Relaxed structures: Pnnm CrB4(100) on P63/mmc SrAgP(10-12)

6 cells of CrB4(100) on 2 of SrAgP(10-12), with [001] along [1-210]; the film is strained by +3.0% and +2.9% in the plane and −1.1% along its normal. The learned potential PET-MAD placed the film on the substrate, for up to three pairs of terminations. DFT then relaxed up to 6 Å on each side of the interface, with the rest of the substrate held and the rest of the film rigid, and the same atoms of each slab alone.

The interface (32 Ag, 120 B, 30 Cr, 32 P and 32 Sr atoms), relaxed in r2SCAN+rVV10:
246
Lattice="8.7879 0 0 0 11.2251 0 0 0 46.08" pbc="T T F"
Ag 2.199 1.333 6.943
Ag 6.593 1.333 6.943
P 0.003 6.691 6.966
P 4.397 6.691 6.966
Sr 2.199 4.588 7.113
Sr 6.593 4.588 7.113
Sr 4.393 9.913 7.357
Sr 8.787 9.913 7.357
P 0.003 1.975 7.592
P 4.397 1.975 7.592
Ag 2.2 7.655 7.596
Ag 6.594 7.655 7.596
Ag 0.002 3.762 9.461
Ag 4.396 3.762 9.461
P 2.199 9.411 9.544
P 6.593 9.411 9.544
Sr 0 6.971 10.014
Sr 4.394 6.971 10.014
Sr 2.196 1.386 10.079
Sr 6.59 1.386 10.079
P 2.198 4.546 10.491
P 6.592 4.546 10.491
Ag 0.003 10.215 10.521
Ag 4.397 10.215 10.521
P 0 0.702 12.348
P 4.394 0.702 12.348
Ag 2.197 6.314 12.348
Ag 6.591 6.314 12.348
Sr 0 3.938 12.814
Sr 4.394 3.938 12.814
Sr 2.197 9.55 12.814
Sr 6.591 9.55 12.814
Ag 2.197 1.562 13.28
Ag 6.591 1.562 13.28
P 0 7.174 13.28
P 4.394 7.174 13.28
P 2.197 3.282 15.145
P 6.591 3.282 15.145
Ag 0 8.894 15.145
Ag 4.394 8.894 15.145
Sr 0 0.905 15.611
Sr 4.394 0.905 15.611
Sr 2.197 6.518 15.611
Sr 6.591 6.518 15.611
Ag 0 4.142 16.077
Ag 4.394 4.142 16.077
P 2.197 9.754 16.077
P 6.591 9.754 16.077
Ag 2.197 0.249 17.942
Ag 6.591 0.249 17.942
P 0 5.861 17.942
P 4.394 5.861 17.942
Sr 2.197 3.485 18.408
Sr 6.591 3.485 18.408
Sr 0 9.098 18.408
Sr 4.394 9.098 18.408
P 0 1.109 18.874
P 4.394 1.109 18.874
Ag 2.197 6.721 18.874
Ag 6.591 6.721 18.874
Ag 0 2.829 20.739
Ag 4.394 2.829 20.739
P 2.197 8.441 20.739
P 6.591 8.441 20.739
Sr 2.197 0.453 21.205
Sr 6.591 0.453 21.205
Sr 0 6.065 21.205
Sr 4.394 6.065 21.205
P 2.197 3.689 21.672
P 6.591 3.689 21.672
Ag 0 9.302 21.672
Ag 4.394 9.302 21.672
P 0.048 11.063 23.515
P 4.347 11.063 23.516
Ag 2.197 5.341 23.681
Ag 6.591 5.274 23.662
Sr 6.591 8.553 23.779
Sr 0.057 2.833 23.862
Sr 4.338 2.833 23.862
Sr 2.197 8.657 23.94
Ag 6.591 0.466 24.585
P 0.01 6.196 24.596
P 4.384 6.196 24.595
Ag 2.197 0.468 25.013
Ag 0.028 8.201 26.226
Ag 4.366 8.202 26.224
P 6.592 2.752 26.266
Ag 4.468 4.144 26.497
Ag 8.715 4.146 26.498
P 6.591 9.322 26.553
P 2.198 2.617 26.743
Sr 6.59 6.17 26.879
P 2.198 9.476 26.931
Sr 4.687 0.391 27.244
Sr 8.496 0.391 27.245
Sr 2.199 6.075 27.23
Cr 6.593 3.145 28.557
Cr 0.861 3.138 28.682
Cr 3.537 3.138 28.681
Cr 0.825 8.851 28.71
Cr 3.573 8.851 28.71
Cr 6.593 8.868 28.688
B 6.593 1.244 29.527
B 0.688 5.05 29.541
B 3.71 5.051 29.541
B 0.692 6.853 29.526
B 3.706 6.853 29.526
B 6.593 5.043 29.56
B 6.593 6.858 29.581
B 6.593 10.664 29.628
B 0.765 1.26 29.671
B 3.633 1.26 29.671
B 0.759 10.636 29.716
B 3.639 10.636 29.716
B 5.122 2.232 29.811
B 8.064 2.232 29.811
B 2.199 7.805 29.849
B 5.126 7.846 29.824
B 8.06 7.846 29.824
B 2.199 2.262 29.982
B 5.128 4.028 29.992
B 8.057 4.028 29.992
B 2.199 4.09 30.013
B 5.119 9.643 30.066
B 8.067 9.643 30.067
B 2.199 9.598 30.178
Cr 2.199 0.402 31.034
Cr 5.124 0.409 30.991
Cr 8.062 0.409 30.991
Cr 2.199 6.011 30.979
Cr 5.136 6.015 30.983
Cr 8.05 6.015 30.983
B 2.199 2.399 31.844
B 5.135 2.42 31.77
B 8.051 2.42 31.77
B 2.199 8.041 31.765
B 5.128 8.031 31.768
B 8.058 8.031 31.768
B 2.199 4.172 31.924
B 5.132 4.172 31.909
B 8.054 4.172 31.909
B 2.199 9.79 31.996
B 5.132 9.79 31.951
B 8.054 9.79 31.951
B 6.593 1.387 32.245
B 0.735 6.992 32.236
B 3.663 6.992 32.236
B 6.593 6.993 32.24
B 0.719 1.381 32.263
B 3.679 1.381 32.263
B 0.735 5.233 32.489
B 3.663 5.233 32.489
B 6.593 5.232 32.495
B 0.725 10.855 32.525
B 3.673 10.855 32.525
B 6.593 10.854 32.508
Cr 0.734 3.193 33.299
Cr 3.663 3.193 33.299
Cr 6.593 3.193 33.299
Cr 0.734 8.806 33.299
Cr 3.663 8.806 33.299
Cr 6.593 8.806 33.299
B 0.734 1.127 34.078
B 3.663 1.127 34.078
B 6.593 1.127 34.078
B 0.734 6.74 34.078
B 3.663 6.74 34.078
B 6.593 6.74 34.078
B 0.736 4.976 34.345
B 3.665 4.976 34.345
B 6.595 4.976 34.345
B 0.736 10.588 34.345
B 3.665 10.588 34.345
B 6.595 10.588 34.345
B 2.199 2.17 34.583
B 5.128 2.17 34.583
B 8.058 2.17 34.583
B 2.199 7.782 34.583
B 5.128 7.782 34.583
B 8.058 7.782 34.583
B 2.2 3.935 34.849
B 5.129 3.935 34.849
B 8.059 3.935 34.849
B 2.2 9.547 34.849
B 5.129 9.547 34.849
B 8.059 9.547 34.849
Cr 2.198 0.383 35.625
Cr 5.127 0.383 35.625
Cr 8.057 0.383 35.625
Cr 2.198 5.996 35.625
Cr 5.127 5.996 35.625
Cr 8.057 5.996 35.625
B 2.2 2.43 36.392
B 5.129 2.43 36.392
B 8.058 2.43 36.392
B 2.2 8.043 36.392
B 5.129 8.043 36.392
B 8.058 8.043 36.392
B 2.197 4.214 36.676
B 5.127 4.214 36.676
B 8.056 4.214 36.676
B 2.197 9.826 36.676
B 5.127 9.826 36.676
B 8.056 9.826 36.676
B 0.736 1.39 36.881
B 3.666 1.39 36.881
B 6.595 1.39 36.881
B 0.736 7.003 36.881
B 3.666 7.003 36.881
B 6.595 7.003 36.881
B 0.735 5.273 37.193
B 3.664 5.273 37.193
B 6.594 5.273 37.193
B 0.735 10.886 37.193
B 3.664 10.886 37.193
B 6.594 10.886 37.193
Cr 0.733 3.173 37.995
Cr 3.663 3.173 37.995
Cr 6.592 3.173 37.995
Cr 0.733 8.785 37.995
Cr 3.663 8.785 37.995
Cr 6.592 8.785 37.995
B 0.733 1.079 38.756
B 3.662 1.079 38.756
B 6.591 1.079 38.756
B 0.733 6.691 38.756
B 3.662 6.691 38.756
B 6.591 6.691 38.756
B 2.197 2.004 38.924
B 5.126 2.004 38.924
B 8.056 2.004 38.924
B 2.197 7.617 38.924
B 5.126 7.617 38.924
B 8.056 7.617 38.924
B 0.732 4.98 39.107
B 3.662 4.98 39.107
B 6.591 4.98 39.107
B 0.732 10.593 39.107
B 3.662 10.593 39.107
B 6.591 10.593 39.107
B 2.198 4.082 39.15
B 5.127 4.082 39.15
B 8.056 4.082 39.15
B 2.198 9.695 39.15
B 5.127 9.695 39.15
B 8.056 9.695 39.15

The strained slab of Pnnm CrB4(100) alone (120 B and 30 Cr atoms), relaxed in r2SCAN+rVV10:
150
Lattice="8.7879 0 0 0 11.2251 0 0 0 24" pbc="T T F"
Cr 0.734 3.215 6.793
Cr 3.663 3.215 6.793
Cr 6.593 3.215 6.793
Cr 0.734 8.827 6.793
Cr 3.663 8.827 6.793
Cr 6.593 8.827 6.793
B 0.734 1.229 7.603
B 3.663 1.229 7.603
B 6.592 1.229 7.603
B 0.734 6.841 7.603
B 3.663 6.842 7.603
B 6.592 6.842 7.603
B 0.734 5.064 7.674
B 3.663 5.064 7.674
B 6.592 5.064 7.675
B 0.734 10.677 7.674
B 3.663 10.677 7.674
B 6.592 10.677 7.675
B 2.199 2.2 7.854
B 5.128 2.2 7.854
B 8.057 2.2 7.854
B 2.198 7.812 7.854
B 5.128 7.812 7.854
B 8.057 7.812 7.854
B 2.199 4.065 8.082
B 5.128 4.065 8.082
B 8.057 4.065 8.083
B 2.198 9.677 8.082
B 5.128 9.677 8.082
B 8.057 9.677 8.082
Cr 2.199 0.411 9.087
Cr 5.128 0.411 9.087
Cr 8.057 0.411 9.087
Cr 2.199 6.024 9.087
Cr 5.128 6.024 9.087
Cr 8.057 6.024 9.087
B 2.198 2.409 9.856
B 5.128 2.409 9.856
B 8.057 2.409 9.856
B 2.198 8.021 9.856
B 5.128 8.021 9.856
B 8.057 8.021 9.856
B 2.199 4.181 9.999
B 5.128 4.181 9.999
B 8.057 4.181 9.999
B 2.199 9.793 9.999
B 5.128 9.793 9.999
B 8.057 9.793 9.999
B 0.734 1.387 10.307
B 3.663 1.387 10.307
B 6.592 1.387 10.307
B 0.734 7 10.307
B 3.663 7 10.307
B 6.592 7 10.307
B 0.734 5.24 10.57
B 3.663 5.24 10.57
B 6.593 5.24 10.57
B 0.734 10.852 10.57
B 3.663 10.852 10.57
B 6.593 10.852 10.57
Cr 0.734 3.198 11.362
Cr 3.663 3.198 11.362
Cr 6.592 3.198 11.362
Cr 0.734 8.811 11.362
Cr 3.663 8.811 11.362
Cr 6.592 8.811 11.362
B 0.734 1.133 12.14
B 3.663 1.133 12.14
B 6.592 1.133 12.14
B 0.734 6.745 12.14
B 3.663 6.745 12.14
B 6.592 6.745 12.14
B 0.735 4.981 12.408
B 3.665 4.981 12.408
B 6.594 4.981 12.408
B 0.735 10.593 12.408
B 3.665 10.593 12.408
B 6.594 10.593 12.408
B 2.198 2.175 12.646
B 5.128 2.175 12.646
B 8.057 2.175 12.646
B 2.198 7.787 12.646
B 5.128 7.787 12.646
B 8.057 7.787 12.646
B 2.2 3.94 12.912
B 5.129 3.94 12.912
B 8.058 3.94 12.912
B 2.2 9.552 12.912
B 5.129 9.552 12.912
B 8.058 9.552 12.912
Cr 2.197 0.388 13.688
Cr 5.127 0.388 13.688
Cr 8.056 0.388 13.688
Cr 2.197 6.001 13.688
Cr 5.127 6.001 13.688
Cr 8.056 6.001 13.688
B 2.199 2.436 14.454
B 5.128 2.436 14.454
B 8.058 2.436 14.454
B 2.199 8.048 14.454
B 5.128 8.048 14.454
B 8.058 8.048 14.454
B 2.197 4.219 14.738
B 5.126 4.219 14.738
B 8.055 4.219 14.738
B 2.197 9.832 14.738
B 5.126 9.832 14.738
B 8.055 9.832 14.738
B 0.736 1.395 14.944
B 3.665 1.395 14.944
B 6.594 1.395 14.944
B 0.736 7.008 14.944
B 3.665 7.008 14.944
B 6.594 7.008 14.944
B 0.735 5.278 15.255
B 3.664 5.278 15.255
B 6.593 5.278 15.255
B 0.735 10.891 15.255
B 3.664 10.891 15.255
B 6.593 10.891 15.255
Cr 0.733 3.178 16.058
Cr 3.662 3.178 16.058
Cr 6.591 3.178 16.058
Cr 0.733 8.79 16.058
Cr 3.662 8.79 16.058
Cr 6.591 8.79 16.058
B 0.732 1.084 16.819
B 3.662 1.084 16.819
B 6.591 1.084 16.819
B 0.732 6.697 16.819
B 3.662 6.697 16.819
B 6.591 6.697 16.819
B 2.196 2.01 16.987
B 5.126 2.01 16.987
B 8.055 2.01 16.987
B 2.196 7.622 16.987
B 5.126 7.622 16.987
B 8.055 7.622 16.987
B 2.197 4.088 17.213
B 5.126 4.088 17.213
B 8.056 4.088 17.213
B 0.732 4.986 17.169
B 3.661 4.986 17.169
B 6.59 4.986 17.169
B 2.197 9.7 17.213
B 5.126 9.7 17.213
B 8.056 9.7 17.213
B 0.732 10.598 17.169
B 3.661 10.598 17.169
B 6.59 10.598 17.169

The interface (32 Ag, 120 B, 30 Cr, 32 P and 32 Sr atoms), relaxed in r2SCAN+rVV10:
246
Lattice="8.7879 0 0 0 11.2251 0 0 0 46.08" pbc="T T F"
Ag 2.199 1.333 6.693
Ag 6.593 1.333 6.693
P 0.003 6.691 6.716
P 4.397 6.691 6.716
Sr 2.199 4.588 6.862
Sr 6.593 4.588 6.862
Sr 4.393 9.913 7.107
Sr 8.787 9.913 7.107
P 0.003 1.975 7.341
P 4.397 1.975 7.341
Ag 2.2 7.655 7.345
Ag 6.594 7.655 7.345
Ag 0.002 3.762 9.21
Ag 4.396 3.762 9.21
P 2.199 9.411 9.293
P 6.593 9.411 9.293
Sr 2.196 1.386 9.828
Sr 6.59 1.386 9.828
Sr 0 6.971 9.763
Sr 4.394 6.971 9.763
P 2.198 4.546 10.24
P 6.592 4.546 10.24
Ag 0.003 10.215 10.271
Ag 4.397 10.215 10.271
P 0 0.702 12.097
P 4.394 0.702 12.097
Ag 2.197 6.314 12.097
Ag 6.591 6.314 12.097
Sr 0 3.938 12.563
Sr 4.394 3.938 12.563
Sr 2.197 9.55 12.563
Sr 6.591 9.55 12.563
Ag 2.197 1.562 13.03
Ag 6.591 1.562 13.03
P 0 7.174 13.03
P 4.394 7.174 13.03
P 2.197 3.282 14.894
P 6.591 3.282 14.894
Ag 0 8.894 14.894
Ag 4.394 8.894 14.894
Sr 0 0.905 15.361
Sr 4.394 0.905 15.361
Sr 2.197 6.518 15.361
Sr 6.591 6.518 15.361
Ag 0 4.142 15.827
Ag 4.394 4.142 15.827
P 2.197 9.754 15.827
P 6.591 9.754 15.827
Ag 2.197 0.249 17.692
Ag 6.591 0.249 17.692
P 0 5.861 17.692
P 4.394 5.861 17.692
Sr 2.197 3.485 18.158
Sr 6.591 3.485 18.158
Sr 0 9.098 18.158
Sr 4.394 9.098 18.158
P 0 1.109 18.624
P 4.394 1.109 18.624
Ag 2.197 6.721 18.624
Ag 6.591 6.721 18.624
Ag 0 2.829 20.489
Ag 4.394 2.829 20.489
P 2.197 8.441 20.489
P 6.591 8.441 20.489
Sr 2.197 0.453 20.955
Sr 6.591 0.453 20.955
Sr 0 6.065 20.955
Sr 4.394 6.065 20.955
P 2.197 3.689 21.421
P 6.591 3.689 21.421
Ag 0 9.302 21.421
Ag 4.394 9.302 21.421
Ag 2.27 5.375 23.343
Ag 6.519 5.374 23.344
P 0 10.993 23.279
P 4.394 11.002 23.338
Sr 4.393 2.994 23.647
Sr 0 3.041 23.733
Sr 2.243 8.604 23.739
Sr 6.545 8.604 23.739
P 0 6.185 24.095
Ag 2.188 0.594 24.241
Ag 6.6 0.594 24.24
P 4.394 6.337 24.371
Ag 0 7.866 25.834
P 2.125 2.513 25.866
P 6.662 2.514 25.864
Ag 4.394 7.97 26.509
Sr 8.787 11.141 26.573
Ag 4.394 3.041 26.721
Sr 2.132 5.543 26.671
Sr 6.656 5.543 26.671
Sr 4.393 11.162 26.787
P 1.956 8.755 26.938
P 6.832 8.754 26.938
Ag 8.787 2.988 27.212
B 1.523 7.641 28.67
B 7.265 7.641 28.67
B 1.475 1.952 28.844
B 7.314 1.95 28.844
B 4.394 2.057 28.808
B 4.394 7.655 28.822
B 1.522 9.471 28.841
B 7.267 9.471 28.841
B 4.394 3.815 28.897
B 0 6.643 28.981
B 0.001 0.959 29.126
B 2.934 1.003 29.076
B 5.854 1.003 29.075
B 1.472 3.859 29.059
B 7.317 3.859 29.058
B 2.944 6.619 29.118
B 5.845 6.619 29.118
B 4.394 9.444 29.098
B 0.001 4.885 29.283
B 0 10.421 29.319
B 2.96 4.854 29.364
B 5.829 4.854 29.363
B 2.949 10.486 29.386
B 5.839 10.486 29.387
Cr 8.787 2.803 30.137
Cr 0 8.404 30.123
Cr 2.906 2.803 30.177
Cr 5.885 2.803 30.177
Cr 2.946 8.409 30.2
Cr 5.842 8.409 30.2
B 2.934 0.704 30.932
B 5.855 0.704 30.931
B 0 6.344 30.884
B 2.932 6.333 30.949
B 5.857 6.333 30.949
B 0 0.72 30.966
B 0.001 4.599 31.229
B 2.935 4.586 31.226
B 5.854 4.586 31.226
B 0 10.181 31.189
B 2.936 10.194 31.242
B 5.853 10.194 31.242
B 1.448 7.387 31.446
B 7.34 7.387 31.446
B 1.474 1.775 31.472
B 4.394 1.77 31.465
B 7.315 1.775 31.471
B 4.394 7.383 31.481
B 1.472 3.533 31.747
B 7.317 3.533 31.747
B 1.457 9.141 31.733
B 7.332 9.141 31.733
B 4.394 3.525 31.751
B 4.394 9.133 31.768
Cr 1.461 5.588 32.492
Cr 4.394 5.588 32.502
Cr 7.328 5.588 32.492
Cr 1.46 11.205 32.495
Cr 4.394 11.207 32.506
Cr 7.33 11.204 32.495
B 1.464 2.04 33.292
B 4.394 2.04 33.292
B 7.323 2.04 33.292
B 1.464 7.653 33.292
B 4.394 7.653 33.292
B 7.323 7.653 33.292
B 1.466 3.804 33.559
B 4.396 3.804 33.559
B 7.325 3.804 33.559
B 1.466 9.417 33.559
B 4.396 9.417 33.559
B 7.325 9.417 33.559
B 0 0.998 33.797
B 2.929 0.998 33.797
B 5.859 0.998 33.797
B 0 6.61 33.797
B 2.929 6.61 33.797
B 5.859 6.61 33.797
B 0.001 4.845 34.064
B 2.93 4.845 34.064
B 5.86 4.845 34.064
B 0.001 10.458 34.064
B 2.93 10.458 34.064
B 5.86 10.458 34.064
Cr 0 2.781 34.841
Cr 2.93 2.781 34.841
Cr 5.859 2.781 34.841
Cr 0 8.394 34.841
Cr 2.93 8.394 34.841
Cr 5.859 8.394 34.841
B 0.001 0.755 35.629
B 2.931 0.755 35.629
B 5.86 0.755 35.629
B 0.001 6.368 35.629
B 2.931 6.368 35.629
B 5.86 6.368 35.629
B 0 4.583 35.879
B 2.929 4.583 35.879
B 5.859 4.583 35.879
B 0 10.196 35.879
B 2.929 10.196 35.879
B 5.859 10.196 35.879
B 1.466 1.808 36.181
B 4.395 1.808 36.181
B 7.325 1.808 36.181
B 1.466 7.421 36.181
B 4.395 7.421 36.181
B 7.325 7.421 36.181
B 1.466 3.575 36.284
B 4.395 3.575 36.284
B 7.324 3.575 36.284
B 1.466 9.188 36.284
B 4.395 9.188 36.284
B 7.324 9.188 36.284
Cr 1.464 5.565 37.139
Cr 4.394 5.565 37.139
Cr 7.323 5.565 37.139
Cr 1.464 11.178 37.139
Cr 4.394 11.178 37.139
Cr 7.323 11.178 37.139
B 1.463 1.891 38.122
B 4.392 1.891 38.122
B 7.321 1.891 38.122
B 1.463 7.504 38.122
B 4.392 7.504 38.122
B 7.321 7.504 38.122
B 1.463 3.765 38.332
B 4.392 3.765 38.332
B 7.322 3.765 38.332
B 1.463 9.377 38.332
B 4.392 9.377 38.332
B 7.322 9.377 38.332
B 2.928 0.919 38.502
B 5.857 0.919 38.502
B 8.787 0.919 38.502
B 2.928 6.532 38.502
B 5.857 6.532 38.502
B 8.787 6.532 38.502
B 2.928 4.714 38.564
B 5.858 4.714 38.564
B 8.787 4.714 38.564
B 2.928 10.326 38.564
B 5.858 10.326 38.564
B 8.787 10.326 38.564
Cr 2.928 2.764 39.416
Cr 5.857 2.764 39.416
Cr 8.787 2.764 39.416
Cr 2.928 8.377 39.416
Cr 5.857 8.377 39.416
Cr 8.787 8.377 39.416

The strained slab of Pnnm CrB4(100) alone (120 B and 30 Cr atoms), relaxed in r2SCAN+rVV10:
150
Lattice="8.7879 0 0 0 11.2251 0 0 0 24" pbc="T T F"
B 0.002 0.982 6.783
B 2.934 0.984 6.785
B 5.858 0.983 6.784
B 1.466 1.832 6.784
B 4.396 1.84 6.783
B 7.325 1.831 6.785
B 0 6.597 6.784
B 2.931 6.594 6.784
B 5.862 6.595 6.784
B 1.467 7.446 6.784
B 4.396 7.444 6.785
B 7.324 7.451 6.783
B 1.466 4.026 7.065
B 4.396 4.019 7.061
B 7.326 4.026 7.065
B 1.467 9.637 7.064
B 4.396 9.638 7.065
B 7.325 9.633 7.061
B 0.001 4.92 7.189
B 2.934 4.917 7.187
B 5.859 4.918 7.189
B 0 10.53 7.187
B 2.932 10.532 7.189
B 5.861 10.531 7.189
Cr 0.003 2.807 7.905
Cr 2.927 2.807 7.904
Cr 5.864 2.808 7.903
Cr 0.004 8.419 7.904
Cr 2.931 8.419 7.904
Cr 5.859 8.42 7.903
B 0.002 0.713 8.765
B 2.931 0.713 8.764
B 5.861 0.713 8.765
B 0.002 6.326 8.764
B 2.931 6.326 8.765
B 5.86 6.326 8.765
B 0.002 4.608 9.038
B 2.932 4.607 9.039
B 5.86 4.608 9.039
B 0.002 10.22 9.038
B 2.931 10.22 9.039
B 5.861 10.22 9.038
B 1.466 1.771 9.255
B 4.396 1.77 9.254
B 7.326 1.77 9.254
B 1.467 7.383 9.255
B 4.396 7.383 9.254
B 7.325 7.383 9.254
B 1.466 3.541 9.532
B 4.396 3.541 9.533
B 7.325 3.541 9.532
B 1.467 9.153 9.532
B 4.396 9.154 9.532
B 7.325 9.154 9.533
Cr 1.467 5.596 10.298
Cr 4.396 5.595 10.296
Cr 7.325 5.596 10.296
Cr 1.467 11.208 10.298
Cr 4.396 11.209 10.296
Cr 7.325 11.208 10.296
B 1.466 2.047 11.095
B 4.395 2.047 11.095
B 7.324 2.047 11.095
B 1.466 7.66 11.095
B 4.395 7.66 11.095
B 7.324 7.66 11.095
B 1.468 3.811 11.362
B 4.397 3.811 11.362
B 7.326 3.811 11.362
B 1.468 9.424 11.362
B 4.397 9.424 11.362
B 7.326 9.424 11.362
B 0.001 1.005 11.6
B 2.931 1.005 11.6
B 5.86 1.005 11.6
B 0.001 6.618 11.6
B 2.931 6.618 11.6
B 5.86 6.618 11.6
B 0.002 4.853 11.866
B 2.932 4.853 11.866
B 5.861 4.853 11.866
B 0.002 10.465 11.866
B 2.932 10.465 11.866
B 5.861 10.465 11.866
Cr 0.002 2.788 12.644
Cr 2.931 2.788 12.644
Cr 5.86 2.788 12.644
Cr 0.002 8.401 12.644
Cr 2.931 8.401 12.644
Cr 5.86 8.401 12.644
B 0.003 0.762 13.432
B 2.932 0.762 13.432
B 5.861 0.762 13.432
B 0.003 6.375 13.432
B 2.932 6.375 13.432
B 5.861 6.375 13.432
B 0.001 4.59 13.681
B 2.931 4.59 13.681
B 5.86 4.59 13.681
B 0.001 10.203 13.681
B 2.931 10.203 13.681
B 5.86 10.203 13.681
B 1.467 1.816 13.984
B 4.397 1.816 13.984
B 7.326 1.816 13.984
B 1.467 7.428 13.984
B 4.397 7.428 13.984
B 7.326 7.428 13.984
B 1.467 3.582 14.087
B 4.396 3.582 14.087
B 7.326 3.582 14.087
B 1.467 9.195 14.087
B 4.396 9.195 14.087
B 7.326 9.195 14.087
Cr 1.466 5.572 14.942
Cr 4.395 5.572 14.942
Cr 7.324 5.572 14.942
Cr 1.466 11.185 14.942
Cr 4.395 11.185 14.942
Cr 7.324 11.185 14.942
B 1.464 1.899 15.925
B 4.393 1.899 15.925
B 7.323 1.899 15.925
B 1.464 7.511 15.925
B 4.393 7.511 15.925
B 7.323 7.511 15.925
B 1.464 3.772 16.134
B 4.394 3.772 16.134
B 7.323 3.772 16.134
B 1.464 9.384 16.134
B 4.394 9.384 16.134
B 7.323 9.384 16.134
B 0 0.926 16.305
B 2.929 0.926 16.305
B 5.859 0.926 16.305
B 0 6.539 16.305
B 2.929 6.539 16.305
B 5.859 6.539 16.305
B 0 4.721 16.367
B 2.93 4.721 16.367
B 5.859 4.721 16.367
B 0 10.334 16.367
B 2.93 10.334 16.367
B 5.859 10.334 16.367
Cr 0 2.771 17.219
Cr 2.929 2.771 17.219
Cr 5.859 2.771 17.219
Cr 0 8.384 17.219
Cr 2.929 8.384 17.219
Cr 5.859 8.384 17.219
